Relaxed structures from a DFT study of these cases:
- a Si dangling bond (backed by two Ge and one O) with added OH near the interface of HfO2/SiO2 on Si0.75Ge0.25(001) strained to Si
- a Si dangling bond (backed by two Ge and one O) near the interface of HfO2/SiO2 on Si0.75Ge0.25(001) strained to Si

They can include metastable forms and reference structures, such as a clean host or a free molecule. Learned potentials proposed many of the starting structures, and made any amorphous part.

A periodic cell (Ge22H4Hf33O131Si100), relaxed in r2SCAN:
290
Lattice="10.8885 0 0 0 10.8885 0 1.0626 -0.3853 38.1647" pbc="T T T"
O 2.845 2.766 0.087
O 8.309 8.133 0.139
Si 4.049 3.864 0.231
Si 9.478 9.265 0.21
Si 1.599 1.744 0.33
Si 2.012 7.065 0.296
Si 4.091 9.377 0.29
Si 7.204 6.976 0.411
Si 7.492 1.79 0.488
Si 9.139 3.557 0.484
Ge 2.829 0.047 1.538
Si 0.251 8.135 1.504
Si 8.509 0.042 1.64
Si 5.674 2.768 1.616
Si 3.071 5.507 1.645
Ge 8.304 5.379 1.734
Ge 5.587 8.159 1.655
Ge 0.065 2.743 1.765
Si 4.29 1.365 2.941
Ge 1.555 4.205 2.997
Si 9.813 6.78 2.962
Si 1.523 9.518 2.975
Ge 7.019 9.602 2.98
Si 6.918 4.083 3.14
Si 4.334 6.791 3.131
Si 9.763 1.286 3.178
Si 5.612 0.035 4.378
Ge 2.931 2.73 4.359
Si 8.345 2.705 4.434
Si 0.202 5.5 4.439
Si 2.91 8.193 4.378
Ge 8.407 8.151 4.353
Si 5.651 5.457 4.527
Si 0.256 10.835 4.473
Si 1.586 1.362 5.806
Si 6.974 1.36 5.76
Si 4.256 4.093 5.794
Si 9.734 4.09 5.784
Si 1.565 6.846 5.762
Si 7.042 6.823 5.828
Si 4.285 9.542 5.774
Si 9.742 9.511 5.781
Ge 8.355 -0.005 7.142
Si 2.964 0.037 7.17
Si 0.208 2.726 7.164
Ge 5.61 2.708 7.154
Ge 2.905 5.474 7.168
Si 8.409 5.466 7.177
Ge 11.069 8.14 7.178
Si 5.657 8.188 7.17
Si 9.735 1.364 8.531
Ge 6.997 4.114 8.546
Ge 1.569 9.561 8.549
Si 4.29 1.363 8.595
Si 1.541 4.098 8.555
Si 4.316 6.813 8.551
Si 9.722 6.792 8.607
Si 7.007 9.528 8.568
Si 5.689 0.02 9.941
Si 11.035 -0.004 9.917
Si 2.946 2.787 9.909
Ge 8.357 2.693 9.955
Si 11.094 5.44 9.957
Si 5.631 5.462 9.951
Ge 2.961 8.169 9.962
Si 8.359 8.177 9.951
Si 1.55 1.39 11.141
Si 9.7 4.106 11.293
Si 1.56 6.8 11.334
Si 6.983 6.822 11.297
Si 4.371 9.555 11.297
Si 6.999 1.336 11.404
Si 4.308 4.107 11.365
Si 9.694 9.538 11.36
Ge 2.956 0.1 12.518
Ge 11.054 2.652 12.556
Si 2.974 5.527 12.712
Ge 8.331 5.467 12.703
Si 11.094 8.173 12.69
Si 8.334 -0.031 12.807
Si 5.659 2.724 12.771
Ge 5.679 8.183 12.758
Ge 1.56 4.065 13.895
Si 1.642 9.589 13.886
Si 4.285 1.324 14.087
Si 9.765 1.312 14.077
Si 9.742 6.842 14.088
Si 6.981 4.095 14.172
Si 4.233 6.903 14.196
Ge 7.031 9.516 14.36
Si 2.638 2.496 15.242
Si 10.917 5.205 15.244
Si 0.543 0.169 15.311
Si 8.709 2.961 15.334
Si 3.253 8.761 15.365
Si 5.049 10.41 15.412
Si 5.836 5.751 15.459
Si 8.251 7.826 15.636
O 1.567 1.368 15.754
O 9.815 4.094 15.812
O 7.061 6.742 15.898
H 0.797 5.815 16.349
O 3.066 3.297 16.588
O 8.173 2.187 16.672
O 11.183 10.238 16.718
H 5.285 -0.046 16.82
O 2.469 8.64 16.836
O 5.111 5.404 16.879
O 8.897 8.068 17.133
Si 1.27 9.355 17.692
Si 2.593 3.373 18.133
O 6.474 3.548 18.056
Si 7.858 2.711 18.17
O 1.068 3.967 18.243
O 10.03 5.901 18.17
Si 5.312 4.649 18.285
Si 9.784 7.49 18.372
O 11.215 8.242 18.393
O 9.226 3.458 18.664
O 2.684 1.894 18.754
O 3.826 4.213 18.804
Si 10.503 4.481 18.818
O 1.957 10.258 18.847
O 7.447 1.496 19.129
O 5.947 5.575 19.455
Si 2.062 0.75 19.693
O 9 7.731 19.801
O 0.561 1.272 20.055
O 6.662 10.068 20.148
Si 7.527 0.544 20.419
O 10.728 4.728 20.389
O 9.122 0.253 20.608
O 2.923 0.563 21.043
Si 6.386 5.186 20.969
Si 10.386 1.029 21.222
O 7.83 4.528 21.24
Si 9.194 7.987 21.395
Hf 5.996 8.796 21.478
O 5.283 4.153 21.598
O 6.382 6.657 21.675
O 7.069 1.211 21.809
O 3.249 5.752 21.827
O 10.365 8.95 21.751
Hf 9.714 4.459 21.995
O 4.145 8.226 22.045
O 10.027 2.413 22.066
O 9.321 6.576 22.247
O 7.854 8.568 22.222
O 2.85 3.135 22.329
O 1.546 7.691 22.315
Si 3.887 4.36 22.354
O 11.041 0.276 22.503
Si 3.01 7.18 22.533
O 5.389 10.273 22.741
Hf 3.144 1.028 22.953
O 11.289 4.81 23.31
Hf 0.69 9.229 23.29
Hf 7.579 6.632 23.499
O 2.582 9.949 23.455
Hf 6.576 0.845 23.699
O 4.9 1.953 23.747
O 1.587 1.809 23.898
O 3.838 4.595 24.012
O 6.467 5.003 23.982
Hf 10.432 1.535 24.123
O 8.857 4.859 24.115
O 8.405 1.977 24.17
O 3.343 7.202 24.209
O 5.877 7.611 24.204
Hf 1.843 3.823 24.336
Hf 4.435 9.189 24.29
O 11.458 7.823 24.824
Hf 10.426 6.027 24.898
O 10.632 10.596 24.898
O 8.727 7.448 24.952
Hf 5.036 5.918 25.147
O 6.216 10.143 25.056
O 3.712 0.332 25.22
Hf 7.499 3.601 25.176
O 10.996 3.069 25.421
O 1.377 5.475 25.63
O 6.577 1.667 25.709
Hf 4.538 2.194 25.883
O 2.714 3.006 26.061
O 5.584 4.007 26.094
Hf 2.152 7.312 26.172
O 3.712 8.767 26.192
O 6.696 6.267 26.486
O 3.756 6.019 26.67
O 8.599 9.764 26.686
O 9.787 5.99 26.773
Hf 6.814 -0.251 26.921
Hf 8.294 7.581 26.948
O 1.452 0.77 27.012
O 1.277 9.115 27.03
Hf 10.518 10.414 26.952
O 7.993 3.752 27.068
Hf 3.016 10.469 27.066
O 9.921 1.447 27.194
Hf 0.936 2.71 27.319
O 4.688 0.884 27.514
O 6.491 8.81 27.721
Hf 6.506 4.911 28.055
O 1.939 6.897 28.232
O 9.97 7.94 28.183
O 7.263 1.128 28.353
O 10.386 3.909 28.365
Hf 8.873 2.489 28.539
O 2.239 3.785 28.479
O 4.902 3.664 28.618
Hf 3.375 5.467 28.654
O 8.02 6.167 28.711
Hf 9.953 5.85 28.914
O 5.22 6.383 29.01
O 2.769 9.713 29.027
O 10.617 10.329 29.036
Hf 0.831 8.507 29.14
Hf 5.594 1.874 29.366
O 0.92 1.864 29.508
O 7.297 3.465 29.564
Hf 5.761 8.323 29.554
O 5.405 10.48 29.821
O 3.725 1.503 30.057
O 11.064 6.934 30.277
O 9.273 1.875 30.434
Hf 2.353 2.966 30.361
O 2.895 5.112 30.539
O 7.379 8.2 30.53
Hf 10.898 0.486 30.744
Hf 3.601 10.356 30.681
O 9.534 4.66 30.903
O 0.92 9.358 31.048
O 4.401 8.467 31.055
O 5.851 2.497 31.399
Hf 7.925 3.242 31.553
O 1.945 0.855 31.76
O 1.052 3.683 31.816
Si 10.574 4.498 32.121
Si 7.708 8.402 32.099
O 3.501 3.382 32.223
O 7.065 4.926 32.227
Hf 11.162 7.866 32.304
O 9.881 0.089 32.435
O 2.391 7.213 32.423
O 9.17 7.843 32.364
O 7.46 9.952 32.468
Hf 2.512 5.186 32.617
Si 4.829 2.602 32.671
O 7.808 1.708 32.796
O 11.231 5.811 32.783
O 6.498 7.588 32.916
O 3.208 9.838 32.861
O 4.257 1.12 33.047
Si 8.408 0.244 33.076
Si 2.745 0.476 33.149
O 4.717 5.944 33.099
Hf 4.05 7.954 33.134
O 9.754 3.582 33.224
Si 6.367 5.935 33.245
O 5.431 3.331 34.002
O 11.192 8.712 34.098
O 1.916 0.783 34.464
O 2.429 5.179 34.58
O 8.268 0.063 34.702
O 7.178 5.826 34.658
Si 9.982 3.436 34.884
O 3.395 7.595 34.978
O 11.509 2.89 35.217
O 8.804 2.497 35.446
O 9.631 4.912 35.423
O 9.246 7.465 35.401
O 3.484 2.542 35.484
Si 5.108 2.804 35.528
Si 10.748 8.125 35.526
O 6.197 1.58 35.646
Si 1.953 1.961 35.587
Si 8.477 6.055 35.618
Si 2.425 6.43 35.602
Si 7.802 1.243 35.698
O 11.804 6.956 35.888
O 5.442 3.787 36.789
O 10.808 9.198 36.778
O 1.855 1.266 37.047
O 2.844 5.861 37.07
O 7.865 5.97 37.12
O 5.873 9.565 37.103
O 8.066 0.732 37.213
H 6.627 10.159 37.222
H 10.703 3.611 37.334
O 4.04 7.911 37.974

A periodic cell (Ge22H4Hf33O131Si100), relaxed in HSE06:
290
Lattice="10.8885 0 0 0 10.8885 0 1.0626 -0.3853 38.1647" pbc="T T T"
O 2.841 2.756 0.109
Si 4.043 3.851 0.241
O 8.309 8.126 0.161
Si 9.476 9.255 0.219
Si 1.599 1.732 0.339
Si 2.005 7.062 0.299
Si 4.081 9.372 0.296
Si 7.201 6.972 0.418
Si 7.482 1.782 0.501
Si 9.125 3.544 0.5
Si 0.247 8.128 1.512
Ge 2.826 0.04 1.551
Si 8.504 0.034 1.644
Si 5.667 2.762 1.628
Si 3.064 5.5 1.644
Ge 8.297 5.371 1.743
Ge 5.579 8.153 1.659
Ge 0.058 2.733 1.77
Si 4.287 1.359 2.95
Ge 1.547 4.201 2.996
Si 9.809 6.773 2.965
Si 1.516 9.51 2.982
Ge 7.012 9.597 2.982
Si 6.91 4.077 3.147
Si 4.327 6.781 3.132
Si 9.756 1.276 3.182
Si 5.607 0.029 4.381
Ge 2.923 2.726 4.358
Si 8.34 2.699 4.432
Si 0.195 5.493 4.439
Ge 8.402 8.144 4.35
Si 2.906 8.187 4.377
Si 5.644 5.452 4.529
Si 0.251 10.828 4.475
Si 1.58 1.357 5.804
Si 6.969 1.355 5.756
Si 4.249 4.088 5.791
Si 9.728 4.083 5.781
Si 1.559 6.841 5.757
Si 7.037 6.817 5.827
Si 4.279 9.536 5.772
Si 9.736 9.504 5.778
Ge 8.35 -0.01 7.136
Ge 5.604 2.703 7.147
Si 2.959 0.033 7.163
Si 0.203 2.721 7.158
Ge 2.898 5.47 7.162
Si 8.405 5.46 7.171
Ge 11.063 8.134 7.173
Si 5.652 8.183 7.165
Si 9.731 1.359 8.523
Si 1.534 4.093 8.547
Ge 6.991 4.109 8.538
Si 4.311 6.809 8.542
Ge 1.564 9.558 8.54
Si 4.284 1.357 8.588
Si 9.716 6.786 8.6
Si 7.002 9.524 8.56
Si 5.684 0.016 9.93
Si 11.028 -0.008 9.905
Ge 8.351 2.688 9.945
Si 2.94 2.784 9.897
Si 11.089 5.435 9.947
Si 5.624 5.458 9.939
Si 8.353 8.173 9.938
Ge 2.957 8.166 9.952
Si 1.544 1.386 11.123
Si 9.695 4.103 11.279
Si 1.555 6.796 11.321
Si 6.975 6.82 11.278
Si 9.688 9.533 11.345
Si 4.368 9.552 11.284
Si 6.992 1.331 11.392
Si 4.301 4.104 11.35
Ge 2.951 0.099 12.499
Ge 11.048 2.646 12.538
Si 2.974 5.528 12.695
Ge 8.324 5.467 12.682
Ge 5.677 8.179 12.743
Si 11.087 8.169 12.671
Si 8.329 -0.037 12.789
Si 5.651 2.721 12.753
Ge 1.557 4.064 13.871
Si 1.638 9.584 13.863
Si 4.279 1.322 14.068
Si 9.757 1.305 14.058
Si 6.974 4.094 14.147
Si 9.733 6.841 14.066
Si 4.231 6.901 14.182
Ge 7.029 9.51 14.341
Si 2.631 2.493 15.221
Si 10.903 5.199 15.214
Si 0.539 0.166 15.284
Si 8.696 2.957 15.306
Si 3.252 8.762 15.339
Si 5.837 5.748 15.441
Si 5.047 10.406 15.383
Si 8.247 7.822 15.622
O 1.559 1.366 15.716
O 9.799 4.091 15.769
O 7.06 6.739 15.874
H 0.772 5.803 16.328
O 8.159 2.193 16.648
O 3.048 3.289 16.571
O 11.189 10.24 16.692
H 5.285 -0.056 16.792
O 2.474 8.65 16.812
O 5.123 5.391 16.862
O 8.896 8.061 17.116
Si 1.276 9.362 17.666
Si 7.857 2.71 18.149
Si 2.583 3.375 18.114
O 6.467 3.534 18.055
O 1.064 3.978 18.231
O 10.04 5.91 18.164
Si 5.311 4.639 18.27
Si 9.79 7.497 18.355
O 11.219 8.25 18.362
O 9.22 3.471 18.628
O 2.662 1.902 18.742
O 3.821 4.21 18.776
Si 10.498 4.485 18.803
O 1.957 10.263 18.823
O 7.467 1.492 19.111
O 5.939 5.562 19.445
Si 2.051 0.751 19.675
O 9.019 7.746 19.788
O 11.436 1.253 20.044
O 6.655 10.074 20.13
Si 7.522 0.545 20.405
O 10.707 4.711 20.376
O 9.112 0.25 20.612
O 2.912 0.575 21.023
Si 6.371 5.185 20.961
Si 10.378 1.023 21.216
O 7.811 4.53 21.245
Si 9.19 7.983 21.384
Hf 5.988 8.794 21.454
O 5.264 4.163 21.594
O 6.364 6.657 21.66
O 7.055 1.211 21.79
O 3.236 5.763 21.831
O 10.348 8.942 21.778
Hf 9.7 4.458 21.987
O 4.144 8.23 22.04
O 10.023 2.407 22.057
O 9.307 6.569 22.228
O 7.842 8.553 22.196
O 2.841 3.15 22.33
O 1.549 7.709 22.312
Si 3.874 4.373 22.355
O 11.035 0.276 22.496
Si 3.008 7.192 22.533
O 5.408 10.256 22.736
Hf 3.124 1.038 22.932
O 11.265 4.804 23.309
Hf 0.691 9.237 23.292
O 2.588 9.961 23.443
Hf 7.566 6.633 23.484
Hf 6.569 0.849 23.681
O 4.88 1.935 23.731
O 1.575 1.822 23.88
O 3.83 4.603 24.009
O 6.459 5.009 23.987
Hf 10.427 1.544 24.111
O 8.843 4.864 24.106
O 8.396 1.984 24.161
O 3.34 7.214 24.205
O 5.871 7.607 24.206
Hf 1.833 3.832 24.336
Hf 4.436 9.195 24.286
O 11.451 7.829 24.821
Hf 10.414 6.033 24.888
O 8.716 7.438 24.942
O 10.632 10.613 24.895
O 6.211 10.156 25.053
O 3.703 0.332 25.228
Hf 7.488 3.607 25.176
Hf 5.032 5.918 25.151
O 10.995 3.064 25.419
O 1.365 5.485 25.613
O 6.564 1.678 25.684
Hf 4.527 2.188 25.865
O 2.704 3.007 26.05
O 5.574 4.008 26.093
Hf 2.146 7.317 26.17
O 3.699 8.774 26.185
O 6.688 6.268 26.491
O 3.744 6.027 26.668
O 8.601 9.766 26.68
O 9.779 5.997 26.765
Hf 6.818 -0.246 26.914
Hf 8.293 7.579 26.942
Hf 10.52 10.427 26.949
O 1.451 0.772 27.019
O 1.274 9.121 27.032
O 7.976 3.753 27.07
Hf 3.013 10.47 27.072
O 9.923 1.455 27.204
Hf 0.93 2.71 27.32
O 4.684 0.899 27.507
O 6.498 8.824 27.724
Hf 6.503 4.918 28.059
O 1.931 6.899 28.225
O 9.968 7.933 28.179
O 7.253 1.14 28.34
O 10.379 3.914 28.362
Hf 8.866 2.497 28.539
O 2.236 3.784 28.478
O 4.902 3.682 28.634
Hf 3.371 5.468 28.651
O 8.019 6.172 28.706
Hf 9.952 5.859 28.905
O 5.21 6.398 29.006
O 2.768 9.712 29.033
O 10.617 10.326 29.029
Hf 0.826 8.509 29.136
Hf 5.588 1.879 29.362
O 0.916 1.869 29.518
O 7.293 3.465 29.569
Hf 5.763 8.335 29.556
O 5.397 10.485 29.809
O 3.724 1.508 30.058
O 11.058 6.937 30.272
O 9.26 1.867 30.427
Hf 2.351 2.972 30.361
O 2.881 5.109 30.532
O 7.375 8.217 30.537
Hf 10.89 0.484 30.739
Hf 3.602 10.364 30.684
O 9.54 4.64 30.924
O 0.902 9.357 31.043
O 4.412 8.485 31.063
O 5.855 2.488 31.405
Hf 7.925 3.24 31.557
O 1.944 0.845 31.759
O 1.064 3.683 31.827
Si 10.584 4.489 32.136
Si 7.714 8.409 32.102
O 3.513 3.393 32.211
O 7.068 4.921 32.243
Hf 11.162 7.863 32.303
O 9.882 0.095 32.434
O 2.4 7.217 32.423
O 9.173 7.85 32.358
O 7.468 9.954 32.483
Hf 2.519 5.191 32.615
Si 4.827 2.601 32.67
O 7.821 1.711 32.802
O 11.242 5.81 32.773
O 6.512 7.589 32.919
O 3.212 9.843 32.861
O 4.246 1.125 33.041
Si 8.416 0.248 33.083
Si 2.741 0.476 33.15
O 4.731 5.958 33.105
Hf 4.056 7.959 33.138
O 9.781 3.581 33.251
Si 6.379 5.941 33.252
O 5.419 3.322 34.007
O 11.185 8.703 34.102
O 1.915 0.786 34.462
O 2.437 5.192 34.577
O 8.279 0.067 34.707
O 7.187 5.833 34.664
Si 9.997 3.431 34.907
O 3.404 7.601 34.979
O 11.521 2.886 35.248
O 9.628 4.902 35.445
O 9.257 7.453 35.413
O 3.489 2.523 35.497
O 8.823 2.487 35.46
Si 5.11 2.791 35.533
Si 10.753 8.12 35.532
O 6.21 1.58 35.641
Si 1.96 1.947 35.6
Si 8.481 6.051 35.63
Si 2.436 6.437 35.601
Si 7.812 1.242 35.705
O 11.818 6.961 35.889
O 5.439 3.764 36.801
O 10.807 9.184 36.789
O 1.868 1.243 37.053
O 2.848 5.868 37.07
O 7.863 5.973 37.127
O 5.856 9.559 37.108
O 8.057 0.736 37.222
H 6.609 10.15 37.221
H 10.679 3.595 37.347
O 4.024 7.914 37.99
